Relaxed structures from a DFT study of Sb on Si's site in SiO2 (P3221)

They can include metastable forms and reference structures, such as a clean host or a free molecule. Learned potentials proposed many of the starting structures, and made any amorphous part.

A periodic cell (O96SbSi47, charge +1), relaxed in HSE06:
144
Lattice="-12.4556 4.3147 0 -2.4911 -12.9442 0 7.4733 4.3147 10.9336" pbc="T T T"
Si -8.586 -6.381 0.013
Sb -13.606 -6.302 0.003
Si -11.156 -2.083 0.015
Si -1.202 -2.062 0.001
Si -8.667 2.243 0.01
O -2.244 -6.127 0.647
O -4.705 -10.438 0.675
O -7.163 -6.087 0.695
O -11.935 -5.96 0.693
O -9.744 -1.799 0.731
O -4.755 -1.82 0.699
O -12.229 2.531 0.694
O -7.241 2.504 0.703
O -12.228 -2.57 1.119
O -7.247 -2.525 1.104
O -2.264 -2.514 1.127
O -9.743 1.786 1.118
O -4.725 1.833 1.108
O -9.59 -6.895 1.185
O -4.704 -6.817 1.158
O -2.271 -11.226 1.335
Si -6.139 -6.566 1.848
Si -1.205 -6.596 1.793
Si -3.699 -2.282 1.826
Si -8.654 -2.249 1.832
Si -11.174 2.044 1.813
Si -6.157 2.062 1.815
Si -3.785 -10.881 1.913
Si -10.988 -6.597 1.9
O -11.704 -7.922 2.445
O -1.704 -7.992 2.453
O -6.637 -7.941 2.524
O -4.167 -3.651 2.537
O -9.126 -3.615 2.547
O 0.782 -3.632 2.51
O -6.616 0.694 2.526
O -1.784 0.7 2.567
O -1.075 -5.455 2.926
O -8.501 -1.091 2.943
O 1.41 -1.101 2.918
O -6.041 3.228 2.922
O -3.627 -9.701 2.981
O -10.905 -5.482 3.041
O -6.038 -5.428 2.984
O -3.6 -1.137 2.962
Si -7.584 -8.628 3.636
Si -2.622 -8.613 3.635
Si -0.136 -4.344 3.631
Si -7.56 0.013 3.644
Si -10.113 4.324 3.61
Si -10.004 -4.309 3.701
Si -5.104 -4.312 3.674
Si -2.681 -0.04 3.69
O -8.527 -7.518 4.328
O -3.505 -7.458 4.305
O -8.497 1.127 4.337
O 1.42 1.122 4.313
O -10.983 -3.239 4.391
O -6.038 -3.194 4.362
O -1.065 -3.249 4.36
O -3.608 1.054 4.415
O -1.688 -9.318 4.74
O 0.819 -5.036 4.731
O -9.149 3.652 4.704
O -9.047 -4.973 4.81
O -4.189 -4.986 4.822
O -6.632 -0.672 4.774
O -1.689 -0.724 4.756
O -4.168 3.606 4.753
Si -8.649 2.303 5.428
Si -8.637 -6.384 5.472
Si -3.666 -6.361 5.474
Si 1.307 -6.373 5.477
Si -1.172 -2.076 5.461
Si -6.16 -2.038 5.479
Si -3.702 2.252 5.492
Si 1.287 2.26 5.453
O 0.26 -1.792 6.141
O -7.227 2.632 6.112
O -7.21 -6.185 6.182
O -2.256 -6.089 6.196
O -9.736 -1.763 6.201
O -4.735 -1.803 6.2
O -2.274 2.5 6.191
O 2.711 2.512 6.157
O -4.72 -6.932 6.557
O 0.234 -6.836 6.586
O -7.233 -2.479 6.605
O -2.22 -2.514 6.607
O 2.758 -2.474 6.565
O -4.771 1.828 6.621
O 0.217 1.786 6.561
O -7.246 6.111 6.561
Si -6.139 -6.683 7.269
Si -1.182 -6.567 7.301
Si -8.666 -2.255 7.297
Si -3.649 -2.272 7.293
Si 1.325 -2.237 7.269
Si -1.194 2.041 7.298
Si -6.215 2.122 7.255
Si 3.787 2.057 7.27
O -6.797 0.745 7.876
O -1.675 -7.929 8.002
O 3.322 -7.94 7.996
O -4.107 -3.668 7.973
O 0.847 -3.611 7.964
O -1.671 0.67 8.009
O 3.312 0.697 7.989
O -4.158 4.922 7.994
O -5.966 -5.525 8.384
O -1.027 -5.41 8.415
O 1.442 -1.092 8.4
O -6.097 3.208 8.437
O -1.044 3.198 8.413
O 3.923 3.219 8.382
O 3.921 -5.447 8.471
O -3.546 -1.148 8.455
Si -5.037 -4.412 9.039
Si -7.72 0.129 9.024
Si 2.371 -8.638 9.099
Si -0.072 -4.306 9.092
Si -2.591 -0.026 9.134
Si 2.356 0.032 9.105
Si -5.117 4.286 9.128
Si -0.122 4.319 9.114
O -6.103 -3.289 9.629
O 3.801 -3.111 9.745
O 1.441 -7.53 9.807
O -1.003 -3.21 9.82
O -3.539 1.069 9.837
O 1.403 1.146 9.77
O -6.033 5.415 9.817
O -1.075 5.433 9.796
O 0.882 -4.994 10.199
O -6.691 -0.389 10.22
O -4.194 3.585 10.246
O 5.794 3.617 10.222
O -4.177 -4.991 10.264
O -1.67 -0.719 10.265
O 3.268 -0.619 10.273
O 0.805 3.653 10.254
Si 1.319 -6.366 10.911
Si 3.766 -1.998 10.931
Si 1.289 2.27 10.924

A periodic cell (O96SbSi47, net moment 1 μB), relaxed in HSE06:
144
Lattice="-12.4556 4.3147 0 -2.4911 -12.9442 0 7.4733 4.3147 10.9336" pbc="T T T"
Si -6.115 -10.682 0.006
Si -8.597 -6.381 0.005
Sb -13.803 -6.103 0.045
Si -11.179 -2.078 0
Si -1.229 -2.058 0.013
Si -6.187 -2.049 0.005
Si -8.674 2.263 0.012
O -11.99 -5.984 0.61
O -4.677 -10.496 0.727
O -7.176 -6.071 0.697
O -2.245 -6.089 0.677
O -9.784 -1.753 0.739
O -4.774 -1.814 0.741
O -12.234 2.483 0.664
O -7.238 2.512 0.698
O -4.711 -6.833 1.117
O -12.245 -2.592 1.104
O -7.282 -2.502 1.096
O -9.738 1.802 1.136
O -4.722 1.841 1.109
O -9.62 -6.887 1.153
O -2.275 -2.474 1.171
O -2.277 -11.456 1.473
Si -11.062 -6.567 1.8
Si -6.138 -6.58 1.82
Si -1.207 -6.596 1.802
Si -8.686 -2.216 1.828
Si -11.182 2.055 1.804
Si -6.156 2.071 1.808
Si -3.719 -2.292 1.863
Si -3.748 -10.978 1.969
O -11.723 -7.901 2.41
O -6.645 -7.957 2.48
O -1.751 -7.972 2.463
O -4.167 -3.695 2.518
O -9.147 -3.585 2.537
O 0.795 -3.622 2.521
O -6.614 0.699 2.515
O -1.902 0.672 2.644
O -1.044 -5.465 2.937
O -8.524 -1.054 2.936
O 1.352 -1.074 2.89
O -6.045 3.229 2.924
O -3.618 -9.747 3.012
O -10.937 -5.466 2.971
O -6.025 -5.467 2.981
O -3.665 -1.196 3.046
Si -10.164 4.37 3.544
Si -7.571 -8.63 3.618
Si -2.647 -8.626 3.647
Si -0.119 -4.341 3.636
Si -7.557 0.028 3.641
Si -10.041 -4.318 3.658
Si -5.1 -4.342 3.668
Si -2.756 -0.082 3.768
O -8.48 -7.515 4.34
O -6.034 -3.216 4.338
O 1.386 1.155 4.292
O -3.541 -7.492 4.352
O -1.072 -3.261 4.354
O -11.014 -3.246 4.361
O -8.455 1.159 4.354
O -3.689 0.994 4.509
O -9.211 3.683 4.635
O -1.67 -9.28 4.75
O 0.834 -5.029 4.739
O -6.63 -0.696 4.742
O -4.119 3.598 4.699
O -9.08 -4.984 4.766
O -4.186 -5.003 4.821
O -1.749 -0.761 4.825
Si 1.292 2.284 5.438
Si -8.649 2.386 5.383
Si -8.633 -6.367 5.462
Si -3.689 -6.374 5.505
Si 1.306 -6.389 5.46
Si -6.155 -2.057 5.456
Si -1.208 -2.123 5.489
Si -3.717 2.262 5.502
O -7.227 2.863 5.994
O 2.723 2.517 6.137
O -7.223 -6.123 6.194
O -2.273 -6.095 6.221
O -9.732 -1.804 6.174
O -4.731 -1.816 6.173
O 0.226 -1.835 6.16
O -2.281 2.489 6.192
O 2.77 -2.394 6.535
O -4.754 -6.895 6.602
O 0.225 -6.848 6.562
O -2.254 -2.617 6.611
O -7.233 -2.505 6.571
O 0.229 1.82 6.557
O -4.815 1.946 6.633
O -7.24 6.125 6.555
Si -6.296 2.256 7.161
Si -6.174 -6.616 7.314
Si -1.171 -6.556 7.305
Si -8.653 -2.258 7.283
Si -3.674 -2.286 7.3
Si 1.339 -2.225 7.259
Si -1.183 2.059 7.294
Si 3.792 2.075 7.26
O -7.052 0.903 7.577
O -1.661 -7.906 8.029
O 3.331 -7.934 8
O -4.189 -3.625 8.025
O 0.927 -3.605 7.987
O -1.618 0.692 8.021
O 3.311 0.721 7.988
O -4.224 4.979 8.013
O -6.018 -5.473 8.433
O -0.964 -5.394 8.403
O 3.929 -5.42 8.412
O -3.494 -1.104 8.379
O 1.426 -1.062 8.373
O -6.175 3.248 8.424
O -1.044 3.231 8.394
O 3.92 3.243 8.366
Si -7.613 0.145 8.872
Si 2.373 -8.623 9.099
Si -5.127 -4.329 9.132
Si -0.012 -4.301 9.104
Si -2.571 -0.013 9.117
Si 2.371 0.023 9.096
Si -5.179 4.305 9.129
Si -0.119 4.331 9.122
O -6.269 -0.351 9.629
O 1.446 -7.516 9.811
O -6.136 -3.26 9.786
O -0.958 -3.21 9.815
O 3.937 -3.218 9.805
O -3.496 1.1 9.817
O 1.436 1.118 9.815
O -6.113 5.404 9.84
O -1.075 5.42 9.827
O 0.929 -4.989 10.222
O -1.659 -0.719 10.244
O 3.301 -0.693 10.205
O -4.254 3.578 10.231
O 0.818 3.636 10.236
O 5.77 3.613 10.228
O -4.178 -4.995 10.256
Si 3.803 -2.049 10.91

A periodic cell (O96SbSi47, charge -1), relaxed in HSE06:
144
Lattice="-12.4556 4.3147 0 -2.4911 -12.9442 0 7.4733 4.3147 10.9336" pbc="T T T"
Si -6.086 -10.61 0.033
Sb -13.945 -6.872 0.016
Si -1.183 -2.047 0.019
Si -8.653 -6.399 0.052
O -2.28 -6.118 0.64
O -12.192 -6.258 0.664
O -9.778 -1.86 0.703
O -4.782 -1.8 0.726
O -7.213 2.568 0.66
O -4.682 -10.311 0.754
O -7.227 -6.114 0.751
O -12.246 2.558 0.769
O -9.716 1.907 1.042
O -4.75 -6.844 1.125
O -12.272 -2.609 1.063
O -7.271 -2.546 1.081
O -2.284 -2.486 1.109
O -4.716 1.873 1.106
O -9.687 -6.877 1.184
Si -11.164 -6.627 1.813
Si -1.234 -6.615 1.766
Si -8.682 -2.282 1.808
Si -3.7 -2.255 1.834
Si -11.116 2.073 1.811
Si -6.161 2.091 1.785
O -2.236 -10.658 1.88
Si -6.158 -6.592 1.859
Si -3.8 -10.643 2.088
O -11.527 0.644 2.441
O -1.784 -7.924 2.507
O -9.148 -3.633 2.542
O -4.155 -3.637 2.525
O -6.651 0.711 2.464
O -11.594 -7.983 2.59
O -6.659 -7.944 2.579
O -1.904 0.879 2.578
O -1.025 -5.411 2.832
O -11.027 -5.449 2.924
O -8.5 -1.105 2.899
O -6.056 3.215 2.936
O -5.996 -5.449 2.986
O -3.569 -1.117 2.969
O 1.47 -1.143 2.984
O -3.984 -9.468 3.199
Si -0.06 -4.335 3.534
Si -10.097 -4.354 3.629
Si -7.55 -0.006 3.6
Si -7.6 -8.658 3.678
Si -2.702 -8.583 3.663
Si -5.09 -4.304 3.66
Si -2.666 0.016 3.68
Si -10.05 4.281 3.694
O -0.952 -3.17 4.194
O -11.048 -3.262 4.337
O -6.062 -3.192 4.295
O -8.5 1.07 4.332
O -8.538 -7.569 4.404
O -3.408 -7.343 4.396
O 1.476 1.04 4.441
O -3.638 0.975 4.532
O -1.555 -0.653 4.638
O -1.749 -9.372 4.707
O -9.142 -5.031 4.742
O 0.817 -5.044 4.687
O -6.581 -0.678 4.704
O -4.172 -4.908 4.838
O -4.209 3.545 4.791
O -9.112 3.575 4.802
Si -1.077 -2.025 5.325
Si 1.281 -6.397 5.425
Si -6.148 -2.052 5.437
Si -8.67 -6.378 5.481
Si -3.65 -6.265 5.536
Si -8.627 2.201 5.475
Si 1.285 2.264 5.464
Si -3.704 2.219 5.552
O -9.757 -1.816 6.128
O 0.337 -1.793 6.063
O -7.248 -6.121 6.188
O -4.723 -1.878 6.16
O -7.201 2.444 6.176
O -2.261 2.499 6.208
O 2.697 2.592 6.183
O -2.262 -5.988 6.297
O -2.161 -2.479 6.399
O -7.269 -2.482 6.504
O -4.749 -6.87 6.55
O 0.211 -6.826 6.55
O 2.768 -2.584 6.597
O 0.239 1.815 6.61
O -7.264 6.157 6.601
O -4.722 1.816 6.73
Si -3.562 -2.362 7.182
Si 1.332 -2.253 7.247
Si -8.67 -2.232 7.245
Si -6.153 -6.581 7.282
Si -1.17 -6.554 7.328
Si -1.182 2.053 7.321
Si 3.767 2.126 7.296
Si -6.183 2.042 7.362
O -3.784 -3.885 7.696
O -1.66 -7.944 7.983
O -9.12 -3.599 7.98
O 0.778 -3.582 7.967
O -1.627 0.685 8.038
O 3.306 0.759 8.013
O -4.165 5.019 8.018
O -6.648 0.696 8.091
O -5.925 -5.403 8.344
O 3.874 -5.368 8.329
O -3.382 -1.233 8.323
O 1.452 -1.068 8.336
O -1.06 3.226 8.425
O -6.11 3.267 8.411
O 3.909 3.291 8.407
O -0.96 -5.472 8.5
Si -4.875 -4.265 8.842
Si 2.406 -8.589 9.11
Si -0.066 -4.298 9.138
O -5.578 -2.88 9.112
Si -2.575 -0.085 9.099
Si 2.359 0.027 9.093
Si -5.099 4.299 9.12
Si -0.115 4.335 9.108
Si -7.65 -0.016 9.154
O 3.829 -3.175 9.748
O -3.556 0.995 9.791
O 1.41 1.128 9.788
O -1.037 5.468 9.782
O 1.531 -7.469 9.864
O -1.026 -3.234 9.863
O -5.992 5.398 9.881
O -4.108 -4.924 10.128
O 0.929 -4.936 10.232
O 3.251 -0.675 10.236
O -4.164 3.525 10.177
O 0.806 3.645 10.243
O 5.828 3.605 10.19
O -6.865 -0.729 10.333
O -1.658 -0.729 10.261
Si 3.751 -2.06 10.903
Si -3.71 2.156 10.899
Si 1.279 2.263 10.926
Si -1.163 6.664 10.862

A periodic cell (O96SbSi47, charge +1), relaxed in DD-r2SCAN (41.7% exact exchange):
144
Lattice="-12.2604 4.2471 0 -2.4521 -12.7414 0 7.3562 4.2471 10.7833" pbc="T T T"
Si -8.445 -6.259 0.013
Sb -13.38 -6.176 0.005
Si -3.642 -6.194 -0.001
Si -10.977 -2.034 0.015
Si -1.17 -2.006 0
Si -8.522 2.233 0.008
O -4.593 -10.273 0.642
O -2.175 -6.025 0.611
O -7.012 -5.991 0.652
O -11.716 -5.869 0.674
O -9.553 -1.777 0.685
O -4.636 -1.781 0.654
O -11.992 2.492 0.65
O -7.085 2.477 0.655
O -12.004 -2.536 1.139
O -7.087 -2.482 1.127
O -2.186 -2.475 1.146
O -9.545 1.758 1.141
O -4.611 1.801 1.132
O -9.402 -6.787 1.202
O -4.593 -6.717 1.173
O -2.201 -11.037 1.34
Si -6.035 -6.487 1.822
Si -1.184 -6.514 1.773
Si -3.631 -2.266 1.8
Si -8.509 -2.239 1.808
Si -10.986 1.991 1.791
Si -6.054 2.01 1.79
Si -3.715 -10.737 1.889
Si -10.805 -6.513 1.883
O -1.707 -7.906 2.39
O -11.536 -7.832 2.388
O 0.748 -3.614 2.445
O -6.56 -7.857 2.454
O -9.001 -3.606 2.478
O -4.126 -3.634 2.463
O -6.548 0.644 2.45
O -1.771 0.638 2.493
O -1.086 -5.406 2.924
O -8.403 -1.114 2.942
O 1.363 -1.117 2.915
O -5.976 3.138 2.922
O -3.598 -9.594 2.984
O -10.759 -5.431 3.041
O -5.969 -5.382 2.977
O -3.57 -1.16 2.96
Si -7.498 -8.49 3.588
Si -2.613 -8.48 3.59
Si -0.165 -4.272 3.585
Si -5.049 -4.246 3.621
Si -7.475 0.012 3.593
Si -2.668 -0.038 3.64
Si -9.982 4.26 3.565
Si -9.875 -4.239 3.653
O -8.428 -7.356 4.229
O -3.485 -7.309 4.216
O -8.396 1.145 4.244
O 1.368 1.145 4.223
O -1.082 -3.151 4.26
O -10.837 -3.141 4.289
O -5.967 -3.109 4.267
O -3.579 1.089 4.304
O -1.684 -9.129 4.716
O 0.773 -4.909 4.713
O -1.696 -0.666 4.74
O -6.55 -0.621 4.738
O -9.031 3.637 4.682
O -4.132 3.6 4.731
O -8.932 -4.851 4.787
O -4.139 -4.869 4.784
Si -8.492 -6.262 5.398
Si -3.595 -6.238 5.399
Si 1.298 -6.247 5.405
Si -6.05 -1.984 5.401
Si -1.147 -2.018 5.389
Si -3.636 2.243 5.414
Si 1.277 2.249 5.384
Si -8.505 2.289 5.357
O 0.297 -1.761 6.02
O 2.714 2.476 6.041
O -7.069 2.589 5.994
O -7.048 -6.092 6.052
O -2.167 -5.992 6.066
O -4.613 -1.769 6.076
O -9.536 -1.729 6.078
O -2.196 2.463 6.066
O -4.594 -6.811 6.514
O 0.282 -6.733 6.539
O -7.072 -2.44 6.55
O 2.757 -2.436 6.516
O 0.257 1.757 6.513
O -7.085 6.012 6.514
O -2.14 -2.48 6.558
O -4.653 1.793 6.564
Si -6.032 -6.599 7.17
Si -1.15 -6.488 7.2
Si -3.583 -2.264 7.193
Si -8.516 -2.237 7.196
Si 1.312 -2.221 7.172
Si -1.169 1.987 7.199
Si 3.741 2.003 7.175
Si -6.106 2.066 7.154
O -6.709 0.697 7.735
O -4.071 -3.659 7.818
O 0.809 -3.593 7.823
O 3.236 0.645 7.846
O -4.113 4.804 7.85
O -1.677 -7.846 7.851
O 3.248 -7.85 7.851
O -1.677 0.619 7.863
O -5.917 -5.472 8.307
O -1.038 -5.365 8.337
O 1.386 -1.109 8.321
O -1.061 3.111 8.335
O 3.839 3.129 8.308
O 3.836 -5.391 8.384
O -3.521 -1.177 8.379
O -6.027 3.121 8.351
Si -4.993 -4.344 8.913
Si -7.625 0.129 8.897
Si 2.309 -8.499 8.976
Si -0.101 -4.238 8.97
Si -2.583 -0.031 9.01
Si 2.29 0.031 8.983
Si -5.064 4.219 9.001
Si -0.151 4.252 8.987
O -6.016 -3.191 9.47
O 1.394 -7.37 9.639
O 3.717 -3.025 9.582
O 1.356 1.166 9.606
O -5.963 5.37 9.644
O -1.084 5.386 9.629
O -1.021 -3.123 9.651
O -3.521 1.081 9.668
O 0.842 -4.873 10.099
O -6.611 -0.351 10.1
O -4.154 3.566 10.142
O 0.768 3.636 10.144
O 5.686 3.606 10.119
O -4.141 -4.876 10.15
O -1.667 -0.668 10.159
O 3.192 -0.573 10.166
Si 1.308 -6.243 10.766
Si 1.281 2.26 10.775

A periodic cell (O96SbSi47, net moment 1 μB), relaxed in DD-r2SCAN (41.7% exact exchange):
144
Lattice="-12.2604 4.2471 0 -2.4521 -12.7414 0 7.3562 4.2471 10.7833" pbc="T T T"
Si -6.004 -10.494 0.008
Si -8.459 -6.254 -0.001
Sb -13.6 -5.969 0.04
Si -6.075 -1.986 0.004
Si -1.191 -2.003 0.009
Si -8.529 2.261 0.007
O -2.168 -5.992 0.638
O -11.809 -5.884 0.598
O -11.992 2.441 0.616
O -7.082 2.496 0.643
O -4.562 -10.344 0.698
O -7.031 -5.971 0.654
O -4.647 -1.773 0.688
O -9.58 -1.724 0.686
O -4.599 -6.737 1.116
O -12.008 -2.547 1.12
O -7.113 -2.457 1.123
O -4.611 1.806 1.123
O -9.453 -6.766 1.151
O -2.19 -2.439 1.184
O -9.535 1.776 1.156
O -2.191 -11.292 1.45
Si -10.896 -6.478 1.776
Si -6.031 -6.5 1.784
Si -1.174 -6.509 1.78
Si -3.643 -2.274 1.829
Si -8.536 -2.203 1.801
Si -10.989 2.001 1.779
Si -6.054 2.022 1.774
Si -3.661 -10.849 1.936
O -6.566 -7.873 2.399
O -1.737 -7.88 2.402
O -11.554 -7.812 2.351
O -4.12 -3.673 2.438
O -6.551 0.652 2.428
O -9.022 -3.575 2.458
O 0.771 -3.607 2.453
O -1.858 0.592 2.564
O -1.05 -5.41 2.934
O -8.423 -1.078 2.936
O 1.31 -1.093 2.886
O -5.974 3.139 2.918
O -3.561 -9.649 3
O -10.8 -5.408 2.963
O -5.945 -5.424 2.965
O -3.627 -1.215 3.032
Si -10.031 4.306 3.497
Si -7.481 -8.488 3.56
Si -2.625 -8.496 3.597
Si -5.036 -4.279 3.606
Si -0.141 -4.267 3.588
Si -9.912 -4.245 3.603
Si -7.465 0.028 3.585
Si -2.732 -0.081 3.709
O -8.379 -7.349 4.228
O -5.956 -3.137 4.237
O 1.337 1.177 4.205
O -3.517 -7.352 4.257
O -1.079 -3.157 4.251
O -10.86 -3.139 4.258
O -8.343 1.177 4.263
O -3.643 1.044 4.374
O -9.089 3.672 4.613
O -1.657 -9.091 4.723
O -8.967 -4.862 4.737
O 0.793 -4.9 4.723
O -6.529 -0.647 4.691
O -4.074 3.606 4.67
O -4.125 -4.89 4.773
O -1.758 -0.704 4.811
Si -8.498 2.376 5.312
Si -3.611 -6.256 5.423
Si 1.305 -6.259 5.388
Si -8.485 -6.243 5.38
Si -1.178 -2.063 5.416
Si -6.035 -2.005 5.367
Si -3.636 2.261 5.41
Si 1.292 2.274 5.367
O -7.066 2.828 5.882
O -4.601 -1.786 6.041
O 0.266 -1.794 6.04
O 2.735 2.485 6.014
O -7.057 -6.026 6.058
O -2.179 -6.004 6.085
O -9.526 -1.762 6.055
O -2.191 2.46 6.057
O 0.281 -6.746 6.515
O -7.064 -2.464 6.504
O 2.772 -2.347 6.483
O 0.28 1.799 6.512
O -7.072 6.025 6.501
O -4.626 -6.772 6.551
O -2.167 -2.587 6.557
O -4.688 1.912 6.559
Si -6.172 2.203 7.05
Si -6.065 -6.525 7.208
Si -1.134 -6.478 7.202
Si -3.601 -2.278 7.195
Si -8.491 -2.236 7.179
Si 1.331 -2.206 7.161
Si -1.151 2.011 7.19
Si 3.754 2.022 7.159
O -6.935 0.853 7.416
O 0.891 -3.587 7.841
O 3.239 0.672 7.839
O -1.658 -7.826 7.875
O -8.991 -3.592 7.855
O -4.152 -3.615 7.868
O -1.622 0.642 7.859
O -4.174 4.867 7.861
O -5.968 -5.414 8.35
O -0.971 -5.351 8.325
O 3.877 -5.359 8.323
O -3.465 -1.133 8.301
O 1.381 -1.082 8.3
O -1.06 3.145 8.317
O -6.09 3.157 8.331
O 3.847 3.155 8.286
Si -7.496 0.159 8.73
Si 2.322 -8.483 8.973
Si -5.085 -4.251 9.001
Si -0.035 -4.234 8.979
Si -2.558 -0.012 8.984
Si 2.31 0.029 8.972
Si -5.118 4.241 8.997
Si -0.147 4.268 8.994
O -6.165 -0.285 9.514
O 1.408 -7.356 9.638
O -6.063 -3.144 9.602
O -0.969 -3.123 9.644
O 3.86 -3.11 9.611
O -3.467 1.123 9.638
O 1.39 1.15 9.641
O -1.083 5.386 9.649
O -6.039 5.361 9.661
O -4.153 -4.869 10.149
O 0.9 -4.869 10.118
O -1.648 -0.659 10.128
O 3.231 -0.63 10.105
O -4.204 3.567 10.124
O 0.778 3.628 10.133
O 5.67 3.604 10.124
Si 3.757 -1.99 10.753
Si -3.634 2.226 10.778

A periodic cell (O96SbSi47, charge -1), relaxed in DD-r2SCAN (41.7% exact exchange):
144
Lattice="-12.2604 4.2471 0 -2.4521 -12.7414 0 7.3562 4.2471 10.7833" pbc="T T T"
Si -5.989 -10.424 0.036
Sb -13.729 -6.761 0.021
Si -1.158 -1.999 0.015
Si -8.522 -6.275 0.055
O -11.983 -6.163 0.631
O -2.203 -6.015 0.597
O -7.055 2.549 0.627
O -4.576 -10.154 0.721
O -7.083 -6.019 0.708
O -9.582 -1.827 0.657
O -4.661 -1.76 0.683
O -12.005 2.49 0.708
O -4.637 -6.738 1.136
O -12.04 -2.562 1.098
O -7.111 -2.505 1.106
O -2.201 -2.454 1.136
O -4.605 1.836 1.135
O -9.509 1.88 1.087
O -9.513 -6.767 1.203
Si -10.995 -6.54 1.795
Si -6.055 -6.509 1.831
Si -1.211 -6.518 1.751
Si -8.537 -2.269 1.785
Si -3.628 -2.237 1.811
Si -10.931 2.017 1.792
Si -6.057 2.041 1.771
O -2.175 -10.484 1.875
Si -3.729 -10.5 2.058
O -11.358 0.596 2.393
O -6.579 0.664 2.399
O -11.452 -7.894 2.528
O -6.579 -7.858 2.508
O -1.794 -7.812 2.459
O -9.032 -3.621 2.468
O -4.112 -3.615 2.456
O -1.855 0.814 2.509
O -1.045 -5.342 2.834
O -10.893 -5.396 2.925
O -8.395 -1.13 2.902
O -5.983 3.124 2.947
O -5.93 -5.397 2.976
O 1.402 -1.155 2.976
O -3.531 -1.13 2.963
O -3.949 -9.359 3.175
Si -0.092 -4.252 3.498
Si -7.512 -8.51 3.634
Si -2.702 -8.438 3.62
Si -9.977 -4.277 3.582
Si -5.039 -4.235 3.607
Si -7.463 -0.007 3.556
Si -2.649 0.026 3.631
Si -9.934 4.213 3.653
O -0.966 -3.057 4.094
O -10.911 -3.153 4.232
O -5.993 -3.101 4.196
O -8.404 1.085 4.244
O -8.44 -7.392 4.298
O -3.425 -7.195 4.303
O -3.613 1.039 4.399
O 1.412 1.055 4.364
O -1.754 -9.179 4.683
O -9.039 -4.897 4.724
O 0.757 -4.911 4.683
O -6.501 -0.626 4.679
O -1.584 -0.592 4.653
O -4.133 -4.787 4.803
O -9 3.553 4.774
O -4.17 3.563 4.784
Si -1.056 -1.967 5.263
Si 1.265 -6.267 5.356
Si -8.529 -6.245 5.408
Si -6.043 -2.002 5.362
Si -8.487 2.184 5.405
Si 1.271 2.259 5.398
Si -3.587 -6.137 5.463
Si -3.638 2.223 5.472
O -4.607 -1.855 6.041
O -9.561 -1.779 6.002
O 0.372 -1.761 5.952
O -7.091 -6.018 6.063
O -7.048 2.401 6.055
O -2.185 2.463 6.089
O 2.702 2.563 6.058
O -2.169 -5.897 6.152
O -7.119 -2.458 6.444
O -2.078 -2.471 6.361
O -4.625 -6.741 6.52
O 0.261 -6.727 6.513
O 2.762 -2.544 6.55
O 0.282 1.809 6.576
O -7.106 6.063 6.554
O -4.607 1.779 6.661
Si -3.493 -2.35 7.09
Si -8.529 -2.228 7.142
Si -6.052 -6.489 7.189
Si -1.142 -6.471 7.228
Si 1.314 -2.242 7.154
Si -1.157 2.014 7.23
Si 3.715 2.072 7.196
Si -6.075 1.977 7.254
O -3.752 -3.86 7.587
O -1.669 -7.851 7.839
O -9.016 -3.592 7.827
O 0.741 -3.57 7.828
O -6.565 0.63 7.936
O -1.618 0.647 7.904
O 3.22 0.702 7.853
O -4.127 4.907 7.874
O -3.344 -1.244 8.237
O -5.875 -5.339 8.274
O 3.784 -5.339 8.256
O 1.389 -1.092 8.266
O -6.036 3.165 8.327
O 3.809 3.195 8.336
O -0.984 -5.418 8.418
O -1.088 3.156 8.353
Si -4.835 -4.195 8.733
Si 2.331 -8.457 8.987
Si -0.104 -4.229 9.017
O -5.525 -2.81 8.966
Si -2.565 -0.076 8.979
Si -7.55 -0.03 9.027
Si 2.292 0.025 8.966
Si -5.054 4.232 8.993
Si -0.146 4.276 8.989
O 3.759 -3.104 9.589
O -3.537 1.022 9.624
O 1.368 1.149 9.625
O -1.043 5.431 9.627
O 1.473 -7.309 9.689
O -1.051 -3.14 9.69
O -5.947 5.352 9.692
O -4.077 -4.801 10.033
O 0.874 -4.818 10.136
O 3.184 -0.634 10.118
O -4.131 3.518 10.084
O 0.769 3.628 10.134
O 5.703 3.589 10.094
O -6.771 -0.704 10.217
O -1.667 -0.67 10.165
Si -1.133 6.592 10.729
Si 3.705 -2.011 10.75
Si -3.648 2.149 10.756
Si 1.272 2.253 10.778
